Relaxed surfaces of HfNiAl (P-62m)

Miller indices refer to the conventional cell with roughly a = 6.8 Å, c = 3.4 Å. A slab's termination, or an adsorbate's site, needn't be the most stable one. Unless it was free, the lattice is the bulk crystal's, which may come from another functional.

A (11-21) slab (15 Al, 15 Hf and 15 Ni atoms), relaxed in r2SCAN+rVV10 with the first 13 atoms held:
45
Lattice="7.6307 0 0 -1.5191 7.478 0 0 0 25.8659" pbc="T T F"
Ni 5.346 0.317 11.123
Ni -0.754 5.302 11.123
Al 1.534 1.877 12.329
Ni 3.062 3.746 12.33
Hf 5.838 7.143 12.773
Al 5.351 4.215 12.934
Al 3.065 6.083 12.934
Hf 4.307 1.458 13.316
Hf 0.571 4.511 13.316
Ni 6.877 2.19 13.537
Ni 0.777 7.175 13.537
Al 3.065 3.751 14.743
Ni 4.593 5.619 14.744
Al 4.613 5.644 7.551
Ni 6.104 7.469 7.68
Al 2.35 0.416 7.953
Al -0.06 2.386 7.953
Hf 2.772 3.391 8.054
Hf 5.138 0.789 8.537
Hf -0.25 5.192 8.537
Ni 5.336 3.465 8.725
Ni 2.333 5.919 8.725
Ni 1.489 1.821 9.862
Al 6.087 7.447 9.96
Hf 4.274 5.229 10.363
Al 3.781 2.329 10.531
Al 1.53 4.169 10.531
Hf 6.665 2.621 10.878
Hf 1.242 7.054 10.878
Hf 1.259 1.54 15.234
Al 6.139 0.473 15.323
Al -0.759 6.111 15.323
Hf 5.875 3.332 15.758
Hf 2.096 6.421 15.758
Ni 3.852 1.585 15.965
Ni 0.786 4.09 15.965
Ni 0.048 0.059 17.176
Al 4.649 5.689 17.329
Hf 2.864 3.504 17.486
Al 2.29 0.616 17.907
Al 0.148 2.367 17.907
Hf 5.192 0.852 18
Hf -0.199 5.257 18
Ni 5.506 3.455 18.187
Ni 2.29 6.084 18.187

A (11-20) slab (9 Al, 9 Hf and 9 Ni atoms), relaxed in r2SCAN+rVV10 with the first 9 atoms held:
27
Lattice="3.4178 0 0 0 11.8169 0 0 0 24.379" pbc="T T F"
Al 1.709 4.432 10.911
Al 1.709 7.384 10.911
Ni 1.709 1.969 11.763
Ni 0 5.908 11.763
Ni 1.709 9.847 11.763
Hf 0 0 12.389
Hf 0 3.496 13.156
Hf 0 8.321 13.156
Al 1.709 5.908 13.468
Al 1.709 1.524 7.581
Al 1.709 10.293 7.581
Ni 0 0 8.283
Ni 1.709 3.918 8.468
Ni 1.709 7.899 8.468
Hf 0 5.908 8.956
Hf 0 2.45 9.713
Hf 0 9.367 9.713
Al 1.709 0 10.035
Al 1.709 1.474 14.3
Al 1.709 10.343 14.3
Ni 0 0 15.119
Ni 1.709 3.939 15.239
Ni 1.709 7.878 15.239
Hf 0 5.908 15.749
Hf 0 2.418 16.44
Hf 0 9.399 16.44
Al 1.709 0 16.906

A (0001) slab (9 Al, 9 Hf and 9 Ni atoms), relaxed in r2SCAN+rVV10 with the first 9 atoms held:
27
Lattice="6.8225 0 0 -3.4112 5.9084 0 0 0 23.5446" pbc="T T F"
Al 1.704 0 10.918
Al -0.852 1.476 10.918
Ni 3.411 1.969 10.918
Ni 0 3.939 10.918
Al 2.559 4.432 10.918
Ni 0 0 12.627
Hf 4.037 0 12.627
Hf 1.393 2.412 12.627
Hf -2.018 3.496 12.627
Al 1.754 0 7.487
Al -0.877 1.519 7.487
Al 2.534 4.389 7.487
Ni 3.411 1.969 7.611
Ni 0 3.939 7.611
Ni 0 0 9.163
Hf 4.05 0 9.181
Hf 1.386 2.401 9.181
Hf -2.025 3.507 9.181
Al 1.685 0 14.373
Al -0.842 1.459 14.373
Ni 3.411 1.969 14.446
Ni 0 3.939 14.446
Al 2.569 4.45 14.373
Hf 4.083 0 15.961
Hf 1.37 2.372 15.961
Hf -2.042 3.536 15.961
Ni 0 0 16.092

A (20-21) slab (15 Al, 15 Hf and 15 Ni atoms), relaxed in r2SCAN+rVV10 with the first 16 atoms held:
45
Lattice="6.8225 0 0 3.4112 9.0353 0 0 0 25.4676" pbc="T T F"
Al 5.97 0.328 10.852
Hf 4.037 2.586 10.853
Ni 6.822 2.586 10.853
Al 5.97 4.844 10.853
Ni 3.411 0.005 11.225
Hf 8.215 6.749 11.263
Al 1.704 3.879 11.97
Hf 1.393 1.008 12.678
Ni 3.411 7.752 12.715
Al 5.97 2.913 13.087
Hf 4.037 5.172 13.088
Ni 6.822 5.172 13.088
Al 5.97 7.43 13.088
Hf 4.804 0.3 13.498
Ni 3.411 2.591 13.46
Al 8.527 6.464 14.205
Al 4.999 7.61 7.686
Al 5.989 2.138 8.446
Hf 4.837 4.762 8.366
Ni 3.484 2.534 8.473
Al 2.526 6.647 8.47
Ni 10.109 8.875 8.668
Hf 7.451 8.973 8.728
Ni 6.815 6.41 8.946
Hf 8.202 4.104 9.068
Al 1.643 1.228 9.611
Ni 3.403 5.107 10.455
Hf 4.768 7.433 10.49
Hf 1.425 3.639 14.926
Ni 6.834 1.378 14.993
Al 5.993 5.558 15.242
Al 2.591 1.024 15.335
Hf 4.024 7.847 15.311
Ni 6.831 7.806 15.349
Ni 3.42 5.301 15.728
Hf 4.772 2.978 15.794
Al 5.072 0.122 16.573
Ni 6.867 4.023 17.066
Hf 8.197 6.291 17.11
Hf 0.636 1.482 17.445
Ni 3.345 1.582 17.518
Al 2.508 3.768 17.729
Hf 4.885 5.593 17.75
Ni 3.516 7.869 17.697
Al 6.003 8.284 17.683
